Relaxed crystal structures

Cs2InAsTe (Ima2), relaxed in r2SCAN+rVV10:
{"group": "Ima2", "cell": {"a": 7.174, "b": 15.07, "c": 7.872}, "sites": [["In", "4a", 0, 0, 0], ["As", "4b", 0.25, 0.1005, 0.1487], ["Te", "4b", 0.25, 0.8971, 0.7813], ["Cs", "4b", 0.25, 0.3512, 0.1397], ["Cs", "4b", 0.25, 0.6443, 0.8059]]}

Cs2InAsTe (C2/m), relaxed in r2SCAN+rVV10:
{"group": "I2/m", "cell": {"a": 7.87, "b": 7.197, "c": 15.007, "beta": 93.16}, "sites": [["In", "4g", 0, 0.2229, 0], ["As", "4i", 0.1902, 0, 0.1018], ["Te", "4i", 0.8194, 0.5, 0.1019], ["Cs", "4i", 0.1731, 0, 0.3475], ["Cs", "4i", 0.843, 0.5, 0.3614]]}

Cs2NaInAs2 (Ibam), relaxed in r2SCAN+rVV10:
{"group": "Ibam", "cell": {"a": 6.949, "b": 16.459, "c": 6.862}, "sites": [["In", "4a", 0, 0, 0.25], ["Na", "4b", 0.5, 0, 0.25], ["As", "8j", 0.2164, 0.0908, 0], ["Cs", "8j", 0.2318, 0.3242, 0]]}

Cs2RbInBiAs (Ima2), relaxed in r2SCAN+rVV10:
{"group": "Ima2", "cell": {"a": 7.403, "b": 16.524, "c": 8.266}, "sites": [["In", "4a", 0, 0, 0], ["Rb", "4a", 0, 0, 0.4869], ["As", "4b", 0.25, 0.0835, 0.1773], ["Bi", "4b", 0.25, 0.8954, 0.8031], ["Cs", "4b", 0.25, 0.3156, 0.2898], ["Cs", "4b", 0.25, 0.6643, 0.7438]]}

Cs2TlInAs2 (Ibam), relaxed in r2SCAN+rVV10:
{"group": "Ibam", "cell": {"a": 7.383, "b": 16.249, "c": 6.988}, "sites": [["In", "4a", 0, 0, 0.25], ["Tl", "4b", 0.5, 0, 0.25], ["As", "8j", 0.1935, 0.0952, 0], ["Cs", "8j", 0.2244, 0.3265, 0]]}

Cs3In2BiAs2 (Cmce), relaxed in r2SCAN+rVV10:
{"group": "Cmce", "cell": {"a": 20.96, "b": 7.332, "c": 16.016}, "sites": [["In", "8d", 0.0917, 0, 0], ["In", "8d", 0.2601, 0, 0], ["Bi", "8f", 0, 0.1544, 0.1189], ["As", "16g", 0.178, 0.7765, 0.0847], ["Cs", "8f", 0, 0.6531, 0.1272], ["Cs", "16g", 0.1612, 0.2859, 0.1802]]}

Cs3InBiAs (Ima2), relaxed in r2SCAN+rVV10:
{"group": "Ima2", "cell": {"a": 7.454, "b": 16.289, "c": 8.7}, "sites": [["In", "4a", 0, 0, 0], ["Cs", "4a", 0, 0, 0.4856], ["As", "4b", 0.25, 0.0839, 0.1686], ["Bi", "4b", 0.25, 0.8956, 0.812], ["Cs", "4b", 0.25, 0.3166, 0.2983], ["Cs", "4b", 0.25, 0.6646, 0.7281]]}

Cs3InSbAs (Ima2), relaxed in r2SCAN+rVV10:
{"group": "Ima2", "cell": {"a": 7.394, "b": 16.109, "c": 8.63}, "sites": [["In", "4a", 0, 0, 0], ["Cs", "4a", 0, 0, 0.4869], ["As", "4b", 0.25, 0.0867, 0.1687], ["Sb", "4b", 0.25, 0.8998, 0.8151], ["Cs", "4b", 0.25, 0.3194, 0.2896], ["Cs", "4b", 0.25, 0.6678, 0.7264]]}

Cs5RbIn2Bi2As2 (C2), relaxed in r2SCAN+rVV10:
{"group": "I2", "cell": {"a": 7.425, "b": 8.5, "c": 16.41, "beta": 89.82}, "sites": [["In", "2a", 0, -0.0004, 0], ["In", "2b", 0, 0.5, 0.5], ["Rb", "2a", 0, 0.4859, 0], ["Cs", "2b", 0, 0.9866, 0.5], ["As", "4c", 0.2472, 0.1726, 0.0836], ["Bi", "4c", 0.2478, 0.8078, 0.8954], ["Cs", "4c", 0.2504, 0.2951, 0.3158], ["Cs", "4c", 0.2536, 0.7351, 0.6644]]}

Cs5RbIn2Bi2As2 (C2/m), relaxed in r2SCAN+rVV10:
{"group": "C2/m", "cell": {"a": 18.299, "b": 7.461, "c": 16.993, "beta": 117.51}, "sites": [["Rb", "4g", 0, 0.2486, 0], ["Cs", "4h", 0, 0.2522, 0.5], ["In", "8j", -0.0035, 0.2501, 0.232], ["Bi", "4i", 0.1, 0, 0.3809], ["Bi", "4i", 0.8942, 0.5, 0.278], ["As", "4i", 0.9104, 0, 0.1046], ["As", "4i", 0.0825, 0.5, 0.1892], ["Cs", "4i", 0.1644, 0, 0.2025], ["Cs", "4i", 0.8215, 0, 0.2597], ["Cs", "4i", 0.8223, 0.5, 0.0301], ["Cs", "4i", 0.171, 0.5, 0.4285]]}

Cs5RbIn2Bi2As2 (C2/m), relaxed in r2SCAN+rVV10:
{"group": "C2/m", "cell": {"a": 17.408, "b": 6.397, "c": 13.472, "beta": 131.73}, "sites": [["Rb", "2b", 0, 0.5, 0], ["Cs", "2d", 0, 0.5, 0.5], ["In", "4i", -0.0076, 0, 0.1219], ["Bi", "4i", -0.0322, 0, 0.3048], ["As", "4i", 0.155, 0, 0.1453], ["Cs", "4i", 0.1811, 0.5, 0.9161], ["Cs", "4i", 0.254, 0.5, 0.3571]]}

Cs5RbIn2Bi2As2 (Cm), relaxed in r2SCAN+rVV10:
{"group": "Cm", "cell": {"a": 18.469, "b": 7.429, "c": 16.965, "beta": 117.35}, "sites": [["Rb", "4b", 0, 0.2503, 0], ["Cs", "4b", 0.0029, 0.2498, 0.5013], ["In", "4b", -0.0003, 0.2501, 0.7625], ["In", "4b", 0.0031, 0.2499, 0.2524], ["As", "2a", 0.0832, 0, 0.8909], ["As", "2a", 0.087, 0, 0.3806], ["As", "2a", 0.9155, 0.5, 0.8067], ["As", "2a", 0.9199, 0.5, 0.2974], ["Bi", "2a", 0.8959, 0, 0.6137], ["Bi", "2a", 0.8977, 0, 0.1043], ["Bi", "2a", 0.1044, 0.5, 0.7196], ["Bi", "2a", 0.1072, 0.5, 0.2074], ["Cs", "2a", 0.1831, 0, 0.7516], ["Cs", "2a", 0.1873, 0, 0.2409], ["Cs", "2a", 0.8345, 0, 0.7975], ["Cs", "2a", 0.8396, 0, 0.289], ["Cs", "2a", 0.8178, 0.5, 0.5671], ["Cs", "2a", 0.8171, 0.5, 0.058], ["Cs", "2a", 0.1648, 0.5, 0.964], ["Cs", "2a", 0.1671, 0.5, 0.4511]]}
